Relaxed structures from a DFT study of these cases:
- off-center N on Ir's site in Ir (Fm-3m)
- interstitial N in Ir (Fm-3m)

They can include metastable forms and reference structures, such as a clean host or a free molecule. Learned potentials proposed many of the starting structures, and made any amorphous part.

A periodic cell (216 Ir and 1 N atoms), relaxed in r2SCAN:
217
Lattice="0 11.5368 11.5368 11.5368 0 11.5368 11.5368 11.5368 0" pbc="T T T"
Ir 3.882 3.882 0
Ir 5.775 5.775 -0.002
Ir 7.684 7.684 -0.002
Ir 9.578 9.578 0
N 0.961 0.961 0.961
Ir 5.774 3.851 1.923
Ir 3.851 5.774 1.923
Ir 7.691 5.768 1.924
Ir 5.768 7.691 1.924
Ir 9.609 7.685 1.923
Ir 7.685 9.609 1.923
Ir 3.845 3.845 3.845
Ir 7.69 3.845 3.845
Ir 5.769 5.769 3.848
Ir 9.614 5.769 3.845
Ir 3.845 7.69 3.845
Ir 7.691 7.691 3.848
Ir 5.769 9.614 3.845
Ir 9.614 9.614 3.845
Ir 3.882 0 3.882
Ir 5.774 1.923 3.851
Ir 0 3.882 3.882
Ir 1.923 5.774 3.851
Ir 11.537 7.685 3.851
Ir 13.459 9.578 3.882
Ir 7.685 11.537 3.851
Ir 11.533 11.533 3.857
Ir 9.578 13.459 3.882
Ir 13.463 13.463 3.857
Ir 5.775 -0.002 5.775
Ir 3.851 1.923 5.774
Ir 7.691 1.924 5.768
Ir 5.769 3.848 5.769
Ir 9.614 3.845 5.769
Ir 1.923 3.851 5.774
Ir -0.002 5.775 5.775
Ir 3.848 5.769 5.769
Ir 7.692 5.768 5.768
Ir 11.536 5.768 5.768
Ir 1.924 7.691 5.768
Ir 5.768 7.692 5.768
Ir 9.612 7.691 5.769
Ir 13.461 7.684 5.775
Ir 3.845 9.614 5.769
Ir 7.691 9.612 5.769
Ir 11.537 9.609 5.774
Ir 15.386 9.61 5.777
Ir 5.768 11.536 5.768
Ir 9.609 11.537 5.774
Ir 13.459 11.537 5.774
Ir 7.684 13.461 5.775
Ir 11.537 13.459 5.774
Ir 9.61 15.386 5.777
Ir 7.684 -0.002 7.684
Ir 5.768 1.924 7.691
Ir 9.609 1.923 7.685
Ir 3.845 3.845 7.69
Ir 7.691 3.848 7.691
Ir 11.537 3.851 7.685
Ir 1.924 5.768 7.691
Ir 5.768 5.768 7.692
Ir 9.612 5.769 7.691
Ir 13.461 5.775 7.684
Ir -0.002 7.684 7.684
Ir 3.848 7.691 7.691
Ir 7.692 7.692 7.692
Ir 11.536 7.691 7.691
Ir 15.382 7.691 7.691
Ir 1.923 9.609 7.685
Ir 5.769 9.612 7.691
Ir 9.614 9.614 7.69
Ir 13.46 9.614 7.694
Ir 17.305 9.615 7.691
Ir 3.851 11.537 7.685
Ir 7.691 11.536 7.691
Ir 11.536 11.536 7.694
Ir 15.382 11.536 7.694
Ir 5.775 13.461 7.684
Ir 9.614 13.46 7.694
Ir 13.461 13.461 7.694
Ir 7.691 15.382 7.691
Ir 11.536 15.382 7.694
Ir 9.615 17.305 7.691
Ir 9.578 0 9.578
Ir 7.685 1.923 9.609
Ir 5.769 3.845 9.614
Ir 9.614 3.845 9.614
Ir 13.459 3.882 9.578
Ir 3.845 5.769 9.614
Ir 7.691 5.769 9.612
Ir 11.537 5.774 9.609
Ir 15.386 5.777 9.61
Ir 1.923 7.685 9.609
Ir 5.769 7.691 9.612
Ir 9.614 7.69 9.614
Ir 13.46 7.694 9.614
Ir 17.305 7.691 9.615
Ir 0 9.578 9.578
Ir 3.845 9.614 9.614
Ir 7.69 9.614 9.614
Ir 11.537 9.614 9.614
Ir 15.382 9.615 9.615
Ir 19.22 9.61 9.61
Ir 5.774 11.537 9.609
Ir 9.614 11.537 9.614
Ir 13.459 11.537 9.615
Ir 17.302 11.536 9.614
Ir 3.882 13.459 9.578
Ir 7.694 13.46 9.614
Ir 11.537 13.459 9.615
Ir 15.382 13.46 9.614
Ir 5.777 15.386 9.61
Ir 9.615 15.382 9.615
Ir 13.46 15.382 9.614
Ir 7.691 17.305 9.615
Ir 11.536 17.302 9.614
Ir 9.61 19.22 9.61
Ir 7.685 3.851 11.537
Ir 11.533 3.857 11.533
Ir 5.768 5.768 11.536
Ir 9.609 5.774 11.537
Ir 13.459 5.774 11.537
Ir 3.851 7.685 11.537
Ir 7.691 7.691 11.536
Ir 11.536 7.694 11.536
Ir 15.382 7.694 11.536
Ir 5.774 9.609 11.537
Ir 9.614 9.614 11.537
Ir 13.459 9.615 11.537
Ir 17.302 9.614 11.536
Ir 3.857 11.533 11.533
Ir 7.694 11.536 11.536
Ir 11.537 11.537 11.537
Ir 15.382 11.537 11.537
Ir 19.223 11.537 11.537
Ir 5.774 13.459 11.537
Ir 9.615 13.459 11.537
Ir 13.459 13.459 11.537
Ir 17.302 13.461 11.536
Ir 21.14 13.463 11.533
Ir 7.694 15.382 11.536
Ir 11.537 15.382 11.537
Ir 15.382 15.382 11.537
Ir 9.614 17.302 11.536
Ir 13.461 17.302 11.536
Ir 11.537 19.223 11.537
Ir 13.463 21.14 11.533
Ir 9.578 3.882 13.459
Ir 13.463 3.857 13.463
Ir 7.684 5.775 13.461
Ir 11.537 5.774 13.459
Ir 5.775 7.684 13.461
Ir 9.614 7.694 13.46
Ir 13.461 7.694 13.461
Ir 3.882 9.578 13.459
Ir 7.694 9.614 13.46
Ir 11.537 9.615 13.459
Ir 15.382 9.614 13.46
Ir 5.774 11.537 13.459
Ir 9.615 11.537 13.459
Ir 13.459 11.537 13.459
Ir 17.302 11.536 13.461
Ir 21.14 11.533 13.463
Ir 3.857 13.463 13.463
Ir 7.694 13.461 13.461
Ir 11.537 13.459 13.459
Ir 15.382 13.459 13.459
Ir 19.223 13.459 13.459
Ir 9.614 15.382 13.46
Ir 13.459 15.382 13.459
Ir 17.302 15.382 13.46
Ir 11.536 17.302 13.461
Ir 15.382 17.302 13.46
Ir 13.459 19.223 13.459
Ir 11.533 21.14 13.463
Ir 22.936 13.597 13.597
Ir 13.597 22.936 13.597
Ir 9.61 5.777 15.386
Ir 7.691 7.691 15.382
Ir 11.536 7.694 15.382
Ir 5.777 9.61 15.386
Ir 9.615 9.615 15.382
Ir 13.46 9.614 15.382
Ir 7.694 11.536 15.382
Ir 11.537 11.537 15.382
Ir 15.382 11.537 15.382
Ir 9.614 13.46 15.382
Ir 13.459 13.459 15.382
Ir 17.302 13.46 15.382
Ir 11.537 15.382 15.382
Ir 15.382 15.382 15.382
Ir 19.22 15.386 15.386
Ir 13.46 17.302 15.382
Ir 17.305 17.305 15.382
Ir 15.386 19.22 15.386
Ir 9.615 7.691 17.305
Ir 7.691 9.615 17.305
Ir 11.536 9.614 17.302
Ir 9.614 11.536 17.302
Ir 13.461 11.536 17.302
Ir 11.536 13.461 17.302
Ir 15.382 13.46 17.302
Ir 13.46 15.382 17.302
Ir 17.305 15.382 17.305
Ir 15.382 17.305 17.305
Ir 19.226 17.307 17.307
Ir 17.307 19.226 17.307
Ir 9.61 9.61 19.22
Ir 11.537 11.537 19.223
Ir 13.459 13.459 19.223
Ir 15.386 15.386 19.22
Ir 17.307 17.307 19.226
Ir 19.226 19.226 19.226
Ir 13.463 11.533 21.14
Ir 11.533 13.463 21.14
Ir 13.597 13.597 22.936
Ir 22.936 22.936 22.936

A periodic cell (215 Ir and 1 N atoms), relaxed in r2SCAN:
216
Lattice="0 11.5368 11.5368 11.5368 0 11.5368 11.5368 11.5368 0" pbc="T T T"
Ir 3.859 3.859 0
Ir 5.785 5.785 0.002
Ir 7.692 7.692 0.001
Ir 9.638 9.638 0
N 0.609 0.609 0.609
Ir 3.857 1.929 1.929
Ir 5.765 3.844 1.92
Ir 1.929 3.857 1.929
Ir 3.844 5.765 1.92
Ir 7.69 5.764 1.926
Ir 5.764 7.69 1.926
Ir 9.613 7.693 1.922
Ir 7.693 9.613 1.922
Ir 5.765 1.92 3.844
Ir 3.844 3.844 3.844
Ir 7.692 3.846 3.846
Ir 1.92 5.765 3.844
Ir 5.767 5.767 3.845
Ir 9.613 5.766 3.846
Ir 3.846 7.692 3.846
Ir 7.691 7.691 3.843
Ir 5.766 9.613 3.846
Ir 9.607 9.607 3.845
Ir 13.463 9.62 3.841
Ir 11.519 11.519 3.842
Ir 9.62 13.463 3.841
Ir 3.859 0 3.859
Ir 1.929 1.929 3.857
Ir 0 3.859 3.859
Ir 11.537 7.685 3.85
Ir 7.685 11.537 3.85
Ir 5.785 0.002 5.785
Ir 3.844 1.92 5.765
Ir 7.69 1.926 5.764
Ir 1.92 3.844 5.765
Ir 5.767 3.845 5.767
Ir 9.613 3.846 5.766
Ir 0.002 5.785 5.785
Ir 3.845 5.767 5.767
Ir 7.689 5.767 5.767
Ir 11.539 5.769 5.769
Ir 1.926 7.69 5.764
Ir 5.767 7.689 5.767
Ir 9.611 7.688 5.77
Ir 13.461 7.693 5.768
Ir 3.846 9.613 5.766
Ir 7.688 9.611 5.77
Ir 11.536 9.612 5.766
Ir 15.385 9.614 5.771
Ir 5.769 11.539 5.769
Ir 9.612 11.536 5.766
Ir 13.458 11.535 5.766
Ir 7.693 13.461 5.768
Ir 11.535 13.458 5.766
Ir 9.614 15.385 5.771
Ir 7.692 0.001 7.692
Ir 5.764 1.926 7.69
Ir 9.613 1.922 7.693
Ir 3.846 3.846 7.692
Ir 7.691 3.843 7.691
Ir 11.537 3.85 7.685
Ir 1.926 5.764 7.69
Ir 5.767 5.767 7.689
Ir 9.611 5.77 7.688
Ir 13.461 5.768 7.693
Ir 0.001 7.692 7.692
Ir 3.843 7.691 7.691
Ir 7.69 7.69 7.69
Ir 11.537 7.692 7.692
Ir 15.382 7.691 7.691
Ir 1.922 9.613 7.693
Ir 5.77 9.611 7.688
Ir 9.614 9.614 7.691
Ir 13.459 9.614 7.691
Ir 17.306 9.612 7.692
Ir 3.85 11.537 7.685
Ir 7.692 11.537 7.692
Ir 11.537 11.537 7.69
Ir 15.382 11.536 7.692
Ir 5.768 13.461 7.693
Ir 9.614 13.459 7.691
Ir 13.459 13.459 7.691
Ir 7.691 15.382 7.691
Ir 11.536 15.382 7.692
Ir 9.612 17.306 7.692
Ir 9.638 0 9.638
Ir 7.693 1.922 9.613
Ir 5.766 3.846 9.613
Ir 9.607 3.845 9.607
Ir 13.463 3.841 9.62
Ir 3.846 5.766 9.613
Ir 7.688 5.77 9.611
Ir 11.536 5.766 9.612
Ir 15.385 5.771 9.614
Ir 1.922 7.693 9.613
Ir 5.77 7.688 9.611
Ir 9.614 7.691 9.614
Ir 13.459 7.691 9.614
Ir 17.306 7.692 9.612
Ir 0 9.638 9.638
Ir 3.845 9.607 9.607
Ir 7.691 9.614 9.614
Ir 11.537 9.614 9.614
Ir 15.383 9.614 9.614
Ir 5.766 11.536 9.612
Ir 9.614 11.537 9.614
Ir 13.459 11.536 9.614
Ir 17.307 11.537 9.614
Ir 3.841 13.463 9.62
Ir 7.691 13.459 9.614
Ir 11.536 13.459 9.614
Ir 15.382 13.459 9.615
Ir 5.771 15.385 9.614
Ir 9.614 15.383 9.614
Ir 13.459 15.382 9.615
Ir 7.692 17.306 9.612
Ir 11.537 17.307 9.614
Ir 11.519 3.842 11.519
Ir 7.685 3.85 11.537
Ir 5.769 5.769 11.539
Ir 9.612 5.766 11.536
Ir 13.458 5.766 11.535
Ir 3.85 7.685 11.537
Ir 7.692 7.692 11.537
Ir 11.537 7.69 11.537
Ir 15.382 7.692 11.536
Ir 5.766 9.612 11.536
Ir 9.614 9.614 11.537
Ir 13.459 9.614 11.536
Ir 17.307 9.614 11.537
Ir 3.842 11.519 11.519
Ir 7.69 11.537 11.537
Ir 11.537 11.537 11.537
Ir 15.383 11.537 11.537
Ir 19.252 11.533 11.533
Ir 5.766 13.458 11.535
Ir 9.614 13.459 11.536
Ir 13.46 13.46 11.536
Ir 17.307 13.459 11.537
Ir 21.131 13.456 11.519
Ir 7.692 15.382 11.536
Ir 11.537 15.383 11.537
Ir 15.381 15.381 11.538
Ir 9.614 17.307 11.537
Ir 13.459 17.307 11.537
Ir 11.533 19.252 11.533
Ir 13.456 21.131 11.519
Ir 9.62 3.841 13.463
Ir 7.693 5.768 13.461
Ir 11.535 5.766 13.458
Ir 5.768 7.693 13.461
Ir 9.614 7.691 13.459
Ir 13.459 7.691 13.459
Ir 3.841 9.62 13.463
Ir 7.691 9.614 13.459
Ir 11.536 9.614 13.459
Ir 15.382 9.615 13.459
Ir 5.766 11.535 13.458
Ir 9.614 11.536 13.459
Ir 13.46 11.536 13.46
Ir 17.307 11.537 13.459
Ir 21.131 11.519 13.456
Ir 7.691 13.459 13.459
Ir 11.536 13.46 13.46
Ir 15.383 13.459 13.459
Ir 19.23 13.461 13.461
Ir 23.019 13.452 13.452
Ir 9.615 15.382 13.459
Ir 13.459 15.383 13.459
Ir 17.304 15.382 13.461
Ir 11.537 17.307 13.459
Ir 15.382 17.304 13.461
Ir 13.461 19.23 13.461
Ir 11.519 21.131 13.456
Ir 13.452 23.019 13.452
Ir 9.614 5.771 15.385
Ir 7.691 7.691 15.382
Ir 11.536 7.692 15.382
Ir 5.771 9.614 15.385
Ir 9.614 9.614 15.383
Ir 13.459 9.615 15.382
Ir 7.692 11.536 15.382
Ir 11.537 11.537 15.383
Ir 15.381 11.538 15.381
Ir 9.615 13.459 15.382
Ir 13.459 13.459 15.383
Ir 17.304 13.461 15.382
Ir 11.538 15.381 15.381
Ir 15.383 15.383 15.383
Ir 19.227 15.382 15.382
Ir 13.461 17.304 15.382
Ir 17.306 17.306 15.382
Ir 15.382 19.227 15.382
Ir 9.612 7.692 17.306
Ir 7.692 9.612 17.306
Ir 11.537 9.614 17.307
Ir 9.614 11.537 17.307
Ir 13.459 11.537 17.307
Ir 11.537 13.459 17.307
Ir 15.382 13.461 17.304
Ir 13.461 15.382 17.304
Ir 17.306 15.382 17.306
Ir 15.382 17.306 17.306
Ir 19.228 17.305 17.305
Ir 17.305 19.228 17.305
Ir 13.461 13.461 19.23
Ir 15.382 15.382 19.227
Ir 17.305 17.305 19.228
Ir 19.232 19.232 19.232
Ir 21.152 21.152 19.234
Ir 11.533 11.533 19.252
Ir 13.456 11.519 21.131
Ir 11.519 13.456 21.131
Ir 21.152 19.234 21.152
Ir 19.234 21.152 21.152
Ir 13.452 13.452 23.019
